Relaxed surfaces of CuS2 (Pnma)

Miller indices refer to the conventional cell with roughly a = 11.9 Å, b = 3.5 Å, c = 4.7 Å. A slab's termination, or an adsorbate's site, needn't be the most stable one. Unless it was free, the lattice is the bulk crystal's, which may come from another functional.

A (100) slab (4 Cu and 8 S atoms), relaxed in r2SCAN+rVV10:
12
Lattice="3.5349 0 0 0 4.7238 0 0 0 24.1681" pbc="T T F"
S 0.884 3.154 7.006
Cu 2.651 1.777 7.795
S 0.884 0.172 8.085
S 2.651 2.602 10.043
Cu 0.884 4.104 10.511
S 2.651 0.892 11.128
S 0.884 3.832 13.04
Cu 2.651 0.62 13.657
S 0.884 2.122 14.125
S 2.651 4.552 16.083
Cu 0.884 2.946 16.374
S 2.651 1.569 17.162

A (100) slab (4 Cu and 8 S atoms), relaxed in r2SCAN+rVV10:
12
Lattice="3.5349 0 0 0 4.7238 0 0 0 24.2267" pbc="T T F"
S 2.651 2.665 7.015
Cu 0.884 3.993 7.722
S 2.651 0.868 7.983
S 0.884 3.867 10.098
Cu 2.651 0.64 10.642
S 0.884 2.13 11.148
S 2.651 4.492 13.079
Cu 0.884 3.002 13.585
S 2.651 1.505 14.128
S 0.884 3.23 16.244
Cu 2.651 1.631 16.505
S 0.884 0.303 17.212

A (10 1 0) slab (40 Cu and 80 S atoms), relaxed in r2SCAN+rVV10:
120
Lattice="4.7238 0 0 0 37.2965 0 0 0 27.5902" pbc="T T F"
S 3.403 0.861 6.769
S 3.683 19.51 6.769
Cu 2.096 2.333 7.724
Cu 0.265 20.982 7.724
S 0.19 1.287 8.114
S 3.893 16.396 8.147
S 2.172 19.935 8.114
S 3.193 35.044 8.147
Cu 0.507 18.3 8.249
Cu 1.855 36.948 8.249
S 2.138 16.76 9.136
S 0.224 35.408 9.136
S 2.561 3.872 9.214
S 4.525 22.52 9.214
S 3.859 13.143 9.266
S 3.227 31.791 9.266
Cu 0.552 15.014 9.476
Cu 1.81 33.662 9.476
S 0.84 4.185 10.239
S 1.522 22.833 10.239
Cu 4.066 2.41 10.256
Cu 3.019 21.059 10.256
S 2.628 0.547 10.412
S 3.893 9.87 10.449
S 2.161 13.525 10.351
S 4.458 19.195 10.412
S 3.193 28.518 10.449
S 0.201 32.174 10.351
Cu 0.537 11.794 10.627
Cu 1.825 30.442 10.627
S 0.896 0.912 11.404
Cu 2.934 17.658 11.407
S 1.466 19.56 11.404
Cu 4.152 36.306 11.407
S 3.838 6.641 11.509
S 2.151 10.227 11.462
S 3.248 25.29 11.509
S 0.211 28.875 11.462
S 4.463 15.864 11.572
S 2.623 34.513 11.572
Cu 0.558 8.487 11.771
Cu 1.804 27.136 11.771
Cu 0.63 5.124 12.575
S 2.165 6.964 12.62
Cu 2.968 14.365 12.604
S 1.445 16.234 12.611
Cu 1.732 23.772 12.575
S 0.197 25.613 12.62
Cu 4.118 33.013 12.604
S 0.917 34.882 12.611
S 3.799 3.251 12.658
S 3.287 21.899 12.658
S 4.476 12.535 12.755
S 2.61 31.184 12.755
S 2.087 3.616 13.682
S 0.274 22.264 13.682
Cu 0.587 1.806 13.818
Cu 2.949 11.028 13.772
S 1.47 12.898 13.772
S 3.254 18.584 13.819
Cu 1.775 20.454 13.818
Cu 4.137 29.676 13.772
S 0.892 31.546 13.772
S 3.832 37.232 13.819
S 4.449 9.218 13.908
S 2.636 27.866 13.908
S 2.114 0.299 14.835
S 0.248 18.947 14.835
S 1.437 9.583 14.933
S 0.925 28.231 14.933
S 4.527 5.87 14.97
Cu 2.992 7.71 15.015
S 3.279 15.248 14.979
Cu 1.756 17.117 14.986
S 2.559 24.518 14.97
Cu 4.094 26.358 15.015
S 3.807 33.897 14.979
Cu 0.606 35.766 14.986
Cu 2.92 4.347 15.819
Cu 4.166 22.995 15.819
S 0.261 15.618 16.019
S 2.101 34.266 16.019
S 4.513 2.607 16.128
S 1.476 6.193 16.081
S 2.573 21.255 16.128
S 0.886 24.841 16.081
S 3.258 11.922 16.186
Cu 1.79 13.824 16.183
S 3.828 30.571 16.186
Cu 0.572 32.473 16.183
Cu 2.899 1.04 16.963
Cu 4.187 19.688 16.963
S 1.531 2.964 17.141
S 0.831 21.613 17.141
S 0.266 12.287 17.178
S 2.563 17.957 17.24
S 2.096 30.935 17.178
S 4.523 36.605 17.24
Cu 1.704 10.423 17.334
Cu 0.657 29.072 17.334
S 3.202 8.649 17.351
S 3.884 27.297 17.351
Cu 4.172 16.468 18.114
Cu 2.913 35.116 18.114
S 0.865 18.339 18.325
S 1.497 36.987 18.325
S 0.199 8.962 18.376
S 2.163 27.61 18.376
S 2.586 14.722 18.454
S 4.499 33.371 18.454
Cu 4.216 13.183 19.342
Cu 2.869 31.831 19.342
S 0.831 15.087 19.444
S 1.531 33.735 19.444
S 2.552 11.547 19.476
S 4.534 30.195 19.476
Cu 4.458 10.501 19.866
Cu 2.627 29.149 19.866
S 1.041 11.972 20.821
S 1.321 30.621 20.821
